Relaxed point defects in RbGe3NbO9 (P-6c2)

Each is one defect in a periodic cell, named by the atoms that it adds and removes. Nearby atoms may have rearranged, and its site needn't be the most stable one. Unless it was free, the lattice is the bulk crystal's, which may come from another functional.

One interstitial Rb atom (Ge48Nb16O144Rb17, charge +1), relaxed in r2SCAN:
225
Lattice="-7.0721 -12.2492 0 -14.1442 0 0 0 0 -20.4361" pbc="T T T"
Rb -17.685 -10.216 -20.43
Nb -14.235 -8.221 -20.432
Nb -6.963 -8.212 -20.429
Rb -10.596 -6.128 -20.429
Rb -3.523 -6.029 -20.389
Nb -3.54 -2.037 -20.427
Nb -10.601 -1.936 -20.425
O -7.803 -9.708 -19.42
O -15.103 -6.77 -19.386
O -8.885 -1.916 -19.41
O -15.106 -9.635 -19.283
O -5.312 -8.268 -19.275
O -4.332 -3.467 -19.299
O -1.927 -1.973 -19.272
O -4.394 -0.614 -19.336
O -11.377 -0.484 -19.265
O -12.68 -8.118 -19.234
O -7.842 -6.946 -19.203
O -11.268 -3.342 -19.219
O -10.156 -8.586 -18.151
O -12.954 -5.286 -18.124
O -8.688 -4.516 -18.137
Ge -8.818 -9.74 -17.995
Ge -14.625 -5.862 -17.969
Ge -8.361 -2.779 -17.981
Ge -11.093 -11.975 -17.882
O -9.413 -11.41 -17.868
O -12.247 -10.623 -17.868
Ge -11.886 -8.892 -17.882
Ge -7.555 -5.859 -17.865
O -5.876 -5.303 -17.866
O -15.776 -4.511 -17.87
Ge -12.359 -3.629 -17.883
Ge -15.425 -2.775 -17.864
O -13.678 -2.453 -17.939
Ge -5.289 -3.626 -17.85
O -6.621 -2.457 -17.816
Ge -18.183 -12.001 -17.69
O -19.298 -10.609 -17.656
Ge -15.863 -9.751 -17.702
Ge -18.971 -8.862 -17.694
O -16.507 -11.414 -17.635
O -17.208 -8.592 -17.631
O -7.866 -9.474 -16.56
O -9.086 -2.087 -16.555
O -14.875 -6.804 -16.524
O -4.391 -0.678 -16.471
O -14.736 -9.621 -16.4
O -12.338 -8.109 -16.391
O -5.501 -7.954 -16.39
O -7.989 -6.619 -16.356
O -11.488 -3.609 -16.372
O -4.283 -3.5 -16.433
O -1.861 -2.01 -16.41
O -11.576 -0.776 -16.381
Rb -7.087 -12.245 -15.307
Nb -14.012 -8.109 -15.299
Nb -7.18 -8.108 -15.295
Rb -17.659 -6.115 -15.257
Nb -10.614 -2.168 -15.296
Nb -3.523 -2.042 -15.313
Rb -7.057 -0.028 -15.322
Rb -10.594 -6.115 -15.249
O -6.396 -9.612 -14.255
O -8.845 -8.167 -14.241
O -15.674 -8.037 -14.216
O -13.205 -6.67 -14.218
O -9.752 -3.569 -14.211
O -2.77 -3.471 -14.163
O -5.165 -1.981 -14.191
O -9.705 -0.745 -14.246
O -2.669 -0.613 -14.231
O -13.285 -9.54 -14.147
O -6.316 -6.821 -14.077
O -12.195 -2.075 -14.118
O -18.854 -11.425 -12.964
O -16.029 -10.622 -12.978
O -18.131 -8.578 -13.011
Ge -17.172 -11.978 -12.882
Ge -19.452 -9.752 -12.897
Ge -16.387 -8.891 -12.87
Ge -10.096 -11.982 -12.767
O -15.324 -5.313 -12.776
O -5.429 -4.509 -12.781
Ge -5.773 -2.772 -12.76
O -11.777 -11.432 -12.728
O -8.946 -10.628 -12.719
Ge -12.379 -9.762 -12.675
Ge -9.319 -8.898 -12.723
Ge -13.644 -5.859 -12.731
Ge -15.926 -3.641 -12.737
Ge -8.843 -3.62 -12.715
Ge -12.859 -2.779 -12.669
O -14.603 -2.464 -12.744
O -7.521 -2.445 -12.74
Ge -6.578 -5.856 -12.648
O -8.254 -5.289 -12.577
O -12.5 -4.51 -12.569
O -11.059 -8.588 -12.549
O -6.173 -9.602 -11.388
O -15.876 -8.202 -11.351
O -8.569 -8.064 -11.394
O -13.338 -6.891 -11.366
O -2.633 -0.702 -11.375
O -9.763 -0.554 -11.382
O -13.434 -9.694 -11.289
O -2.753 -3.535 -11.296
O -9.894 -3.388 -11.349
O -5.152 -2.02 -11.316
O -12.283 -1.923 -11.264
O -6.12 -6.738 -11.214
Rb -21.211 -12.247 -10.282
Nb -14.247 -8.232 -10.212
Nb -6.977 -8.232 -10.207
Rb -10.614 -6.118 -10.198
Nb -3.505 -2.047 -10.208
Nb -10.599 -1.915 -10.208
Rb -7.033 -0.021 -10.224
Rb -3.548 -6.117 -10.132
O -7.846 -9.727 -9.215
O -15.028 -9.653 -9.065
O -12.631 -8.109 -9.061
O -15.104 -6.799 -9.134
O -1.838 -1.953 -9.121
O -8.926 -1.879 -9.136
O -4.363 -0.622 -9.123
O -11.425 -0.484 -9.094
O -5.391 -8.249 -9.024
O -7.908 -6.94 -9.011
O -4.225 -3.458 -9.02
O -11.296 -3.342 -9.018
O -10.157 -8.579 -7.861
O -12.962 -5.278 -7.907
O -8.698 -4.506 -7.897
Ge -8.831 -9.749 -7.775
Ge -14.633 -5.844 -7.754
Ge -8.344 -2.776 -7.758
Ge -11.106 -11.979 -7.664
O -12.263 -10.629 -7.671
Ge -11.895 -8.899 -7.7
Ge -7.556 -5.853 -7.702
O -5.873 -5.305 -7.746
O -15.784 -4.494 -7.697
Ge -12.362 -3.622 -7.674
Ge -15.425 -2.761 -7.683
O -6.598 -2.456 -7.709
Ge -18.164 -11.981 -7.553
O -9.43 -11.412 -7.6
Ge -15.892 -9.752 -7.552
Ge -5.278 -3.632 -7.643
O -13.678 -2.442 -7.606
Ge -18.961 -8.9 -7.508
O -17.214 -8.576 -7.466
O -16.488 -11.422 -7.417
O -19.307 -10.632 -7.363
O -7.85 -9.467 -6.361
O -14.889 -6.735 -6.278
O -8.991 -2.118 -6.28
O -1.944 -2.01 -6.255
O -4.435 -0.675 -6.254
O -14.805 -9.557 -6.198
O -12.375 -8.119 -6.209
O -5.47 -8.011 -6.155
O -7.94 -6.603 -6.166
O -11.455 -3.625 -6.176
O -4.371 -3.517 -6.158
O -11.482 -0.812 -6.236
Rb -14.141 -0.029 -5.183
Rb -14.135 -12.224 -5.131
Nb -14.021 -8.083 -5.122
Nb -7.172 -8.093 -5.122
Rb -10.587 -6.141 -5.15
Rb -3.529 -6.099 -5.07
Nb -10.592 -2.192 -5.124
Nb -3.553 -2.035 -5.106
O -8.868 -8.161 -4.066
O -6.469 -9.64 -4.045
O -15.687 -7.955 -4.014
O -13.193 -6.619 -4.039
O -9.738 -3.63 -4.033
O -2.778 -3.452 -3.951
O -5.183 -1.938 -3.967
O -9.651 -0.79 -4.039
O -2.669 -0.612 -4.027
O -13.312 -9.469 -3.891
O -12.139 -2.084 -3.883
O -6.341 -6.837 -3.838
O -18.844 -11.415 -2.782
O -16.049 -10.619 -2.795
O -18.135 -8.598 -2.809
Ge -17.17 -12.007 -2.728
Ge -19.487 -9.751 -2.741
Ge -16.375 -8.873 -2.723
Ge -10.106 -11.976 -2.571
O -11.783 -11.405 -2.566
O -15.329 -5.288 -2.551
O -5.438 -4.497 -2.593
Ge -5.792 -2.761 -2.559
O -14.588 -2.438 -2.565
O -8.948 -10.628 -2.507
Ge -9.304 -8.897 -2.544
Ge -13.649 -5.844 -2.545
Ge -15.917 -3.61 -2.536
Ge -8.849 -3.627 -2.534
O -7.539 -2.441 -2.525
Ge -12.374 -9.735 -2.445
Ge -6.577 -5.85 -2.42
Ge -12.845 -2.764 -2.441
O -11.034 -8.584 -2.271
O -8.247 -5.276 -2.263
O -12.522 -4.499 -2.267
O -6.092 -9.608 -1.157
O -8.499 -8.086 -1.22
O -13.375 -6.929 -1.201
O -9.935 -3.337 -1.196
O -2.675 -0.678 -1.153
O -15.9 -8.278 -1.14
O -2.734 -3.49 -1.084
O -5.175 -2.009 -1.111
O -9.821 -0.479 -1.15
O -13.409 -9.705 -1.035
O -6.086 -6.726 -0.989
O -12.304 -1.899 -1.018
Rb -6.997 -0.041 -0.015
Rb -0.081 -0.049 0.001
